Relaxed structures: ScFe4Ga4Al4

One point defect at a time was put into ScFe4Ga4Al4: Fe-on-Al antisite; Fe vacancy; Fe-on-Ga antisite. The perfect cell has 26 atoms. Its lattice was held, and the atoms relaxed.

ScFe4Ga4Al4 (started in I4/mmm), spin-polarized, relaxed in r2SCAN (doubtful):
{"group": "Immm", "cell": {"a": 5.049, "b": 8.565, "c": 8.565}, "sites": [["Al", "4h", 0, 0.2778, 0.5], ["Al", "4j", 0, 0.5, 0.2778], ["Fe", "8k", 0.25, 0.25, 0.25], ["Ga", "4g", 0, 0.3314, 0], ["Ga", "4i", 0, 0, 0.3315], ["Sc", "2a", 0, 0, 0]]}

A neutral Fe-on-Al antisite in ScFe4Ga4Al4 (I4/mmm), 26-atom cell, spin-polarized, relaxed in PBEsol:
26
Lattice="-4.2345 4.2345 2.4973 4.2345 4.2345 2.4973 4.2345 4.2345 -7.4918" pbc="T T T"
Al 2.336 4.235 -4.995
Al 4.224 6.111 -4.994
Ga 2.794 8.476 -4.974
Fe 6.348 6.364 -3.753
Fe 2.114 6.34 -3.738
Fe 2.127 10.591 -3.735
Al -0.01 6.593 -2.498
Ga 4.24 7.002 -2.476
Al 1.861 8.469 -2.497
Ga 4.24 9.936 -2.519
Ga 1.456 4.213 -2.434
Fe 2.127 6.348 -1.259
Fe -2.121 6.343 -1.239
Sc -0.018 0.033 0.005
Ga 0.067 2.837 -0.027
Fe 2.239 4.235 0
Ga 0.067 5.632 0.027
Al 4.192 5.937 -0.002
Sc -0.018 8.436 -0.005
Ga 2.794 8.462 -0.021
Fe -2.102 6.334 1.234
Fe 2.133 6.369 1.264
Ga 1.456 4.257 2.434
Al -0.043 6.767 2.5
Al 1.962 8.469 2.497
Fe 2.114 6.36 3.736

A neutral Fe-on-Al antisite in ScFe4Ga4Al4 (I4/mmm), 26-atom cell, spin-polarized, relaxed in r2SCAN (doubtful):
26
Lattice="-4.2825 4.2825 2.5246 4.2825 4.2825 2.5246 4.2825 4.2825 -7.5738" pbc="T T T"
Fe 6.425 6.425 -6.308
Al 2.347 4.282 -5.049
Al 4.274 6.196 -5.046
Ga 2.848 8.563 -5.038
Fe 2.134 6.42 -3.788
Fe 6.416 6.427 -3.786
Ga 1.452 4.263 -2.473
Al -0.008 6.651 -2.528
Ga 4.281 7.104 -2.504
Al 1.906 8.565 -2.525
Ga 4.281 10.025 -2.546
Fe -2.142 6.42 -1.259
Fe 2.143 6.423 -1.265
Ga 0.051 2.885 -0.025
Fe 2.288 4.282 0
Ga 0.051 5.68 0.025
Al 4.252 6.031 -0.004
Sc -0.013 8.542 0.01
Ga 2.848 8.567 -0.012
Fe -2.127 6.419 1.256
Fe 2.156 6.428 1.268
Ga 1.452 4.302 2.473
Sc 4.269 4.305 2.515
Al -0.03 6.817 2.529
Al 1.98 8.565 2.525
Fe 2.14 6.427 3.784

A neutral Fe vacancy in ScFe4Ga4Al4 (I4/mmm), 26-atom cell, spin-polarized, relaxed in PBEsol:
25
Lattice="-4.2345 4.2345 2.4973 4.2345 4.2345 2.4973 4.2345 4.2345 -7.4918" pbc="T T T"
Al 2.396 4.265 -4.98
Al 4.292 6.148 -5.012
Ga 5.672 8.461 -4.945
Fe 2.117 2.117 -3.746
Fe 2.15 6.392 -3.736
Ga 1.44 4.245 -2.503
Sc 4.235 4.235 -2.497
Al 0.026 6.624 -2.495
Ga 4.246 7.039 -2.5
Al 1.923 8.53 -2.507
Ga 4.252 9.926 -2.461
Fe 2.089 2.097 -1.275
Fe 2.117 6.352 -1.249
Fe 2.145 10.607 -1.223
Sc 0 0 0
Ga -0.017 2.777 -0.037
Al 2.311 4.173 0.009
Ga -0.012 5.664 0.003
Al 4.208 6.08 -0.003
Ga 2.795 8.459 0.006
Fe -2.117 2.117 1.249
Fe 2.085 6.311 1.238
Ga -1.437 4.242 2.448
Al -0.057 6.556 2.514
Al 1.838 8.438 2.483

A neutral Fe vacancy in ScFe4Ga4Al4 (I4/mmm), 26-atom cell, spin-polarized, relaxed in r2SCAN (doubtful):
25
Lattice="-4.2825 4.2825 2.5246 4.2825 4.2825 2.5246 4.2825 4.2825 -7.5738" pbc="T T T"
Al 4.341 6.228 -5.078
Al 2.39 4.308 -5.033
Ga 5.731 8.541 -5.009
Fe 2.141 2.141 -3.787
Fe 2.162 6.478 -3.782
Ga 1.445 4.299 -2.525
Sc 4.282 4.282 -2.525
Al 0.021 6.678 -2.523
Ga 4.28 7.132 -2.529
Al 1.946 8.623 -2.538
Ga 4.273 10.03 -2.495
Fe 2.135 2.142 -1.303
Fe 2.141 6.424 -1.262
Fe 2.148 10.705 -1.221
Sc 0 0 0
Ga 0.009 2.817 -0.03
Al 2.337 4.224 0.013
Ga 0.002 5.716 0.005
Al 4.262 6.169 -0.002
Ga 2.838 8.549 0
Fe -2.141 2.141 1.262
Fe 2.12 6.37 1.258
Ga -1.449 4.306 2.484
Al 1.893 8.539 2.508
Al -0.059 6.619 2.553

A neutral Fe-on-Ga antisite in ScFe4Ga4Al4 (I4/mmm), 26-atom cell, spin-polarized, relaxed in PBEsol:
26
Lattice="-4.2345 4.2345 2.4973 4.2345 4.2345 2.4973 4.2345 4.2345 -7.4918" pbc="T T T"
Fe 2.11 6.364 -6.224
Al 2.387 4.224 -5.002
Al 4.225 6.123 -4.99
Fe 2.099 6.348 -3.767
Al 1.876 8.463 -2.554
Ga 1.457 4.235 -2.497
Al -0.005 6.574 -2.494
Ga 4.213 7.042 -2.532
Ga 4.208 9.888 -2.53
Fe 6.337 6.351 -1.256
Fe 2.099 2.121 -1.228
Fe 2.103 6.353 -1.241
Fe 2.113 10.575 -1.249
Ga -0.027 2.816 0.033
Al 2.387 4.245 0.007
Ga -0.021 5.661 0.035
Al 4.229 6.13 -0.004
Sc 0.013 8.469 0
Ga 2.771 8.469 0
Fe 2.113 6.363 1.249
Sc -4.141 4.235 2.497
Fe -1.389 4.235 2.497
Ga 1.445 4.235 2.497
Al -0.009 6.58 2.493
Al 1.876 8.475 2.554
Fe -2.125 6.339 3.727

A neutral Fe-on-Ga antisite in ScFe4Ga4Al4 (I4/mmm), 26-atom cell, spin-polarized, relaxed in r2SCAN (doubtful):
26
Lattice="-4.2825 4.2825 2.5246 4.2825 4.2825 2.5246 4.2825 4.2825 -7.5738" pbc="T T T"
Fe 2.154 6.437 -6.297
Al 2.401 4.269 -5.058
Al 4.279 6.205 -5.041
Fe 2.127 6.422 -3.806
Ga 4.261 7.139 -2.566
Al 1.904 8.557 -2.567
Ga 4.264 9.978 -2.563
Ga 1.462 4.282 -2.525
Al -0.01 6.624 -2.516
Fe 2.114 6.425 -1.254
Fe 6.397 6.422 -1.271
Fe 2.149 10.69 -1.259
Fe 2.127 2.143 -1.243
Ga -0.018 2.87 0.039
Al 2.401 4.296 0.008
Ga -0.021 5.708 0.041
Al 4.273 6.224 -0.009
Sc 0.02 8.565 0
Ga 2.832 8.565 0
Fe 2.149 6.44 1.259
Sc -4.24 4.282 2.525
Fe -1.382 4.282 2.525
Ga 1.411 4.282 2.525
Al -0.004 6.643 2.516
Al 1.904 8.573 2.567
Fe -2.129 6.41 3.773
